Relaxed crystal structures

Li6O2Te (Fd-3m), relaxed in r2SCAN:
{"group": "Fd-3m", "origin": 2, "cell": {"a": 9.809}, "sites": [["Li", "48f", 0.323, 0.125, 0.125], ["O", "16c", 0, 0, 0], ["Te", "8b", 0.375, 0.375, 0.375]]}

Li6O2Te (Pnma), relaxed in r2SCAN:
{"group": "Pnma", "cell": {"a": 6.84, "b": 6.949, "c": 9.71}, "sites": [["Li", "4c", 0.0495, 0.25, 0.3271], ["Li", "4c", 0.4328, 0.25, 0.5567], ["Li", "8d", 0.144, 0.525, 0.8352], ["Li", "8d", 0.2357, 0.0741, 0.0868], ["O", "4a", 0, 0, 0], ["O", "4c", 0.2871, 0.25, 0.2338], ["Te", "4c", -0.0045, 0.25, 0.6273]]}

Li6VO5Cl (F-43m), relaxed in r2SCAN:
{"group": "F-43m", "cell": {"a": 8.39}, "sites": [["Li", "24g", 0.0163, 0.25, 0.25], ["V", "4b", 0.5, 0.5, 0.5], ["O", "16e", 0.6173, 0.6173, 0.6173], ["O", "4c", 0.25, 0.25, 0.25], ["Cl", "4a", 0, 0, 0]]}

Li2O (Fm-3m), relaxed in HSEsol:
{"group": "Fm-3m", "cell": {"a": 4.534}, "sites": [["Li", "8c", 0.25, 0.25, 0.25], ["O", "4a", 0, 0, 0]]}

NaLi3O2 (Ia-3), relaxed in r2SCAN:
{"group": "Ia-3", "cell": {"a": 9.79}, "sites": [["Li", "48e", 0.1308, 0.3897, 0.1223], ["Na", "16c", 0.1324, 0.1324, 0.1324], ["O", "8a", 0, 0, 0], ["O", "24d", 0.2776, 0, 0.25]]}

Li12O4ICl3 (Im-3m), relaxed in r2SCAN:
{"group": "Im-3m", "cell": {"a": 7.856}, "sites": [["Li", "24h", 0, 0.2538, 0.2538], ["O", "8c", 0.25, 0.25, 0.25], ["Cl", "6b", 0, 0.5, 0.5], ["I", "2a", 0, 0, 0]]}

Li6WO6 (R-3), relaxed in PBEsol:
{"group": "R-3", "cell": {"a": 7.795, "c": 6.929}, "sites": [["W", "3a", 0, 0, 0], ["O", "18f", -0.2255, -0.1665, 0.1601], ["Li", "18f", 0.4015, 0.1002, 0.0082]]}

Li6O(AsO4)Cl (F-43m), relaxed in r2SCAN:
{"group": "F-43m", "cell": {"a": 8.371}, "sites": [["Li", "24g", 0.0163, 0.25, 0.25], ["As", "4b", 0.5, 0.5, 0.5], ["O", "16e", 0.6163, 0.6163, 0.6163], ["O", "4c", 0.25, 0.25, 0.25], ["Cl", "4a", 0, 0, 0]]}

NaLi15O8 (F-43m), relaxed in r2SCAN:
{"group": "F-43m", "cell": {"a": 9.312}, "sites": [["Na", "4a", 0, 0, 0], ["Li", "24f", 0.2562, 0, 0], ["Li", "24g", 0.0047, 0.25, 0.25], ["Li", "4b", 0.5, 0.5, 0.5], ["Li", "4c", 0.25, 0.25, 0.25], ["Li", "4d", 0.75, 0.75, 0.75], ["O", "16e", 0.1315, 0.1315, 0.1315], ["O", "16e", 0.6243, 0.6243, 0.6243]]}

Li6MgO4 (Fd-3m), relaxed in r2SCAN:
{"group": "Fd-3m", "origin": 2, "cell": {"a": 9.306}, "sites": [["Li", "48f", 0.3349, 0.125, 0.125], ["Mg", "8b", 0.375, 0.375, 0.375], ["O", "16c", 0, 0, 0], ["O", "16d", 0.5, 0.5, 0.5]]}
